Relaxed point defects in Ho3GaO6 (Cmc21)

Each is one defect in a periodic cell, named by the atoms that it adds and removes. Nearby atoms may have rearranged, and its site needn't be the most stable one. Unless it was free, the lattice is the bulk crystal's, which may come from another functional.

One O vacancy (Ga8Ho24O47), relaxed in r2SCAN:
79
Lattice="-8.7759 0 5.3722 -17.5517 0 0 0 -10.9994 0" pbc="T T T"
Ho -10.448 -6.679 0.181
Ho -7.104 -6.679 0.181
Ho -15.835 -6.621 0.205
Ho -1.717 -6.621 0.205
Ho -14.848 -1.172 0.216
Ho -2.704 -1.172 0.216
Ho -11.469 -1.15 0.202
Ho -6.083 -1.15 0.202
Ga -13.159 -8.876 0.374
Ga -4.393 -8.876 0.374
Ga -17.552 -3.381 0.366
Ga -8.776 -3.389 0.368
O -13.163 -10.576 1.149
O -4.389 -10.576 1.149
O -17.552 -5.1 1.127
O -8.776 -5.069 1.186
O -13.157 -2.379 1.243
O -4.394 -2.379 1.243
O -14.564 -8.086 1.323
O -2.988 -8.086 1.323
O -8.776 -7.884 1.285
O -18.942 -2.612 1.337
O -16.162 -2.612 1.337
O -10.168 -2.6 1.328
O -7.384 -2.6 1.328
O -18.958 -10.823 1.415
O -16.145 -10.823 1.415
O -10.188 -10.814 1.426
O -7.364 -10.814 1.426
O -11.777 -8.102 1.357
O -5.775 -8.102 1.357
O -14.568 -5.307 1.427
O -11.755 -5.326 1.425
O -5.797 -5.326 1.425
O -2.984 -5.307 1.427
Ho -13.162 -6.626 2.629
Ho -4.39 -6.626 2.629
Ho -17.552 -1.134 2.64
Ho -8.776 -1.138 2.602
Ho -11.482 -9.855 2.899
Ho -6.069 -9.855 2.899
Ho -20.21 -9.81 2.902
Ho -14.894 -9.81 2.902
Ga -17.552 -7.642 2.881
Ho -19.234 -4.365 2.913
Ho -15.869 -4.365 2.913
Ho -10.468 -4.346 2.881
Ho -7.083 -4.346 2.881
Ga -8.776 -7.649 3.093
Ga -21.937 -2.131 3.06
Ga -13.167 -2.131 3.06
O -21.947 -0.43 3.838
O -13.156 -0.43 3.838
O -21.937 -8.626 3.929
O -13.167 -8.626 3.929
O -8.776 -5.951 3.868
O -17.552 -5.923 3.883
O -17.552 -3.12 3.929
O -8.776 -3.138 3.921
O -23.325 -2.918 4.023
O -20.543 -2.91 4.023
O -14.56 -2.91 4.023
O -11.778 -2.918 4.023
O -18.931 -8.404 4.062
O -16.173 -8.404 4.062
O -10.151 -8.43 4.099
O -7.401 -8.43 4.099
O -23.354 -5.696 4.12
O -20.542 -5.69 4.112
O -14.562 -5.69 4.112
O -11.75 -5.696 4.12
O -18.956 -0.189 4.104
O -16.147 -0.189 4.104
O -10.181 -0.221 4.101
O -7.371 -0.221 4.101
Ho -8.776 -9.974 5.278
Ho -17.552 -9.854 5.306
Ho -21.926 -4.376 5.324
Ho -13.178 -4.376 5.324
